Relaxed surfaces of NiIrSi (F-43m)

Miller indices refer to the conventional cell with roughly a = 5.4 Å. A slab's termination, or an adsorbate's site, needn't be the most stable one. Unless it was free, the lattice is the bulk crystal's, which may come from another functional.

A (111) slab (5 Ir, 5 Ni and 5 Si atoms), relaxed in r2SCAN with the first 5 atoms held:
15
Lattice="3.8485 0 0 -1.9242 3.3329 0 0 0 28.4602" pbc="T T F"
Ni 0 2.222 11.873
Ir 0 0 13.445
Si 0 2.222 14.23
Ni 1.924 1.111 15.016
Ir 0 2.222 16.587
Ir 0 2.222 7.238
Si 1.924 1.111 7.937
Ni 0 0 8.751
Ir 1.924 1.111 10.319
Si 0 0 11.088
Si 1.924 1.111 17.373
Ni 0 0 18.16
Ir 1.924 1.111 19.736
Si 0 0 20.527
Ni 0 2.222 21.131

A (210) slab (20 Ir, 20 Ni and 20 Si atoms), relaxed in r2SCAN:
60
Lattice="5.4426 0 0 0 12.1699 0 0 0 26.4899" pbc="T T F"
Si 4.01 1.801 7.822
Si 1.261 7.97 7.88
Ir 3.745 4.066 8.151
Ir 5.412 6.077 8.39
Ni 2.654 6.289 8.443
Ni 1.08 10.169 8.362
Ir 2.679 12.13 8.402
Ni 5.404 0.119 8.463
Si 1.451 4.273 8.759
Si 4.167 10.392 8.892
Ir 0.068 2.495 9.559
Ir 2.76 8.605 9.58
Ni 2.736 2.374 9.697
Ni 5.408 8.503 9.677
Si 1.386 0.6 10.227
Si 4.092 6.687 10.214
Ir 2.748 4.815 10.75
Ni 0.057 4.86 10.777
Ir 0.044 10.918 10.812
Ni 2.775 10.947 10.821
Si 4.145 3.029 11.436
Si 1.403 9.105 11.454
Ni 0.047 1.206 12.011
Ir 2.765 1.201 12.05
Ir 0.026 7.281 12.042
Ni 2.764 7.285 12.011
Si 1.414 5.472 12.605
Si 4.125 11.551 12.637
Ir 0.056 3.663 13.236
Ni 2.764 3.66 13.228
Ni 0.043 9.727 13.262
Ir 2.778 9.724 13.254
Si 1.403 1.836 13.853
Si 4.135 7.915 13.885
Ir 0.043 0.016 14.44
Ir 2.747 6.106 14.448
Ni 2.769 0.011 14.479
Ni 0.043 6.102 14.479
Si 4.124 4.282 15.036
Si 1.424 10.358 15.054
Ni 0.054 2.44 15.668
Ir 2.765 2.469 15.678
Ni 2.778 8.527 15.713
Ir 0.026 8.572 15.74
Si 4.108 0.617 16.262
Si 1.371 6.7 16.276
Ni 2.686 4.884 16.813
Ni 0.015 11.013 16.793
Ir 0.039 4.782 16.91
Ir 2.789 10.892 16.93
Si 1.445 2.995 17.598
Si 4.172 9.113 17.731
Ni 2.682 1.098 18.027
Ni 5.375 7.098 18.047
Ir 5.4 1.257 18.088
Ni 3.801 3.218 18.128
Ir 2.691 7.31 18.1
Ir 1.023 9.32 18.339
Si 3.982 5.417 18.61
Si 1.289 11.586 18.668

A (110) slab (8 Ir, 8 Ni and 8 Si atoms), relaxed in r2SCAN:
24
Lattice="3.8485 0 0 0 5.4426 0 0 0 27.7897" pbc="T T F"
Ni 0 0.018 7.228
Si 1.924 1.397 7.168
Ir 0 2.763 7.199
Ni 1.924 2.715 9.096
Si 0 4.075 9.105
Ir 1.924 5.431 9.08
Si 1.924 1.346 11.005
Ir 0 2.706 11.017
Ni 0 5.433 11.008
Ni 1.924 2.708 12.931
Si 0 4.072 12.936
Ir 1.924 5.433 12.931
Si 1.924 1.35 14.853
Ir 0 2.711 14.858
Ni 0 5.43 14.859
Ni 1.924 2.712 16.781
Si 0 4.067 16.785
Ir 1.924 5.427 16.773
Si 1.924 1.354 18.685
Ir 0 2.71 18.71
Ni 0 5.436 18.693
Ir 1.924 0.042 20.591
Ni 1.924 2.74 20.562
Si 0 4.118 20.622

A (331) slab (10 Ir, 10 Ni and 10 Si atoms), relaxed in r2SCAN with the first 12 atoms held:
30
Lattice="3.8485 0 0 1.9242 8.3876 0 0 0 26.1818" pbc="T T F"
Ir 3.848 3.532 10.906
Si 1.924 2.207 11.218
Ni 3.848 0.883 11.53
Ir 1.924 6.622 12.154
Si 3.848 5.297 12.467
Ni 1.924 3.973 12.779
Ir 1.924 1.324 13.403
Si 0 0 13.715
Ni 3.848 7.063 14.027
Ir 3.848 4.415 14.652
Si 1.924 3.09 14.964
Ni 3.848 1.766 15.276
Ir 3.848 2.603 7.234
Si 1.924 1.33 7.503
Ni 3.848 0.005 7.869
Ir 1.924 5.778 8.434
Si 3.848 4.433 8.688
Ni 1.924 3.111 9.042
Ir 1.924 0.422 9.681
Si 1.924 7.491 9.985
Ni 3.848 6.164 10.282
Ir 1.924 7.536 15.922
Si 3.848 6.205 16.166
Ni 1.924 4.877 16.495
Ir 1.924 2.201 17.152
Si 3.848 0.906 17.522
Ni 3.848 7.945 17.726
Ir 3.848 5.422 18.323
Si 1.924 4.07 18.664
Ni 3.848 2.826 18.814

A (311) slab (20 Ir, 20 Ni and 20 Si atoms), relaxed in r2SCAN with the first 28 atoms held:
60
Lattice="6.6658 0 0 2.2219 7.3693 0 0 0 30.73" pbc="T T F"
Ni 4.444 0.67 12.083
Ni 5.555 4.355 12.083
Si 2.222 1.34 12.493
Si 3.333 5.025 12.493
Ir 6.666 2.01 12.903
Ir 7.777 5.694 12.903
Ni 2.222 3.35 13.724
Ni 3.333 7.034 13.724
Si 5.555 0.335 14.134
Si 6.666 4.02 14.134
Ir 3.333 1.005 14.544
Ir 4.444 4.69 14.544
Ni 5.555 2.345 15.365
Ni 6.666 6.029 15.365
Si 3.333 3.015 15.775
Si 4.444 6.699 15.775
Ir 0 0 16.185
Ir 1.111 3.685 16.185
Ni 2.222 1.34 17.006
Ni 3.333 5.025 17.006
Si 6.666 2.01 17.416
Si 7.777 5.694 17.416
Ir 4.444 2.68 17.826
Ir 5.555 6.364 17.826
Ni 5.555 0.335 18.647
Ni 6.666 4.02 18.647
Si 3.333 1.005 19.057
Si 4.444 4.69 19.057
Ni 0.03 0.047 7.36
Si 4.451 0.667 7.613
Si 5.414 4.402 7.716
Ir 2.233 1.244 7.999
Ir 3.289 5.12 8.005
Ni 4.43 2.669 8.762
Ni 5.571 6.375 8.801
Si 2.25 3.322 9.129
Si 3.359 7.036 9.315
Ir 5.552 0.339 9.648
Ir 6.704 4.006 9.579
Ni 1.111 1.699 10.438
Ni 2.219 5.335 10.442
Si 5.547 2.365 10.845
Si 6.678 6.008 10.847
Ir 3.318 3.019 11.251
Ir 4.472 6.692 11.314
Ir 1.122 1.751 19.514
Ir 2.191 5.287 19.507
Ni 3.383 3.012 20.193
Ni 4.391 6.708 20.242
Si 6.593 0.015 20.607
Si 1.151 3.661 21.006
Ir 4.338 0.668 21.15
Ir 5.55 4.353 21.135
Ni 6.489 1.951 21.907
Ni 7.587 5.835 21.896
Ni 2.226 1.854 22.086
Ir 3.017 4.491 22.23
Si 5.356 6.378 22.33
Si 4.406 2.66 22.364
Ir 3.176 7.076 22.62
